Crystal record: HfPdCuGa2 (I-4m2)

HfPdCuGa2 was modelled from HfPdCuSi2 (I-4m2; itself a constructed crystal) by replacing Si by Ga.

Method
We optimised the atoms and lattice with plane-wave r2SCAN in our DFT code, keeping the symmetry. For comparison we relaxed it with the hybrid HSE12s+SOC (our DFT code), the machine-learned potential PET-OMat-S and LDA (VASP).

Computing times, on virtual CPUs of a shared AMD EPYC server
Method | k-points | One run
r2SCAN (our DFT code) | 10×10×10 | 76 s on 1 CPU
LDA (VASP) | 10×10×10 | not given
r2SCAN+SOC (our DFT code) | 10×10×10 | 82 s on 2 CPUs
HSE12s+SOC (our DFT code) | 8×8×8 | 3.3 min on 16 CPUs
PET-OMat-S | n/a | under 1 s on 1 CPU
One run is the wall time to compute the 5-atom cell from scratch, at fixed geometry with those k-points, plus any analysis of its bands, orbitals and charges, which differs between methods.

A machine-learned potential finds that this structure, once disturbed, distorts and gains at least 81 meV per atom. HSE12s+SOC tends to make a metal's bands too wide and its moments too large, so a GGA is often nearer to measurement. HSE12s is a refit of the screened hybrid HSE06, with more exact exchange of half the range. The density of states is a broadened average over interpolated bands, and can be 20% or more from the value at the Fermi level itself.

Structure
The crystal is tetragonal (I-4m2). Its primitive cell in JSON:
{"lattice_angstrom": [[0.0, -3.8272, 0.0], [-3.8272, 0.0, 0.0], [1.9136, -1.9136, -5.4328]], "species": ["Ga", "Ga", "Cu", "Pd", "Hf"], "fractional": [[0.3914, 0.6086, 0.2172], [0.6086, 0.3914, 0.7828], [0.75, 0.75, 0.5], [0.25, 0.25, 0.5], [0.0, 0.0, 0.0]]}

Properties
Formation energy (eV/atom): r2SCAN gives −0.385, PET-OMat-S gives −0.351
Volume per atom (Å³): r2SCAN gives 15.91, HSE12s+SOC gives 16.17, PET-OMat-S gives 16.28, LDA gives 15.23
Density of states at E_F (states/eV per atom): r2SCAN gives 0.62, HSE12s+SOC gives 0.48, LDA gives 0.67
Highest phonon at Γ (cm⁻¹): r2SCAN gives 294, PET-OMat-S gives 277

It has no band gap in r2SCAN, and the states at the Fermi level are mainly Hf d and Ga p. It has none in HSE12s+SOC either.

Stability
At 0 K, r2SCAN finds no imaginary vibration at the zone centre, though PBEsol in our DFT code finds it unstable against strain.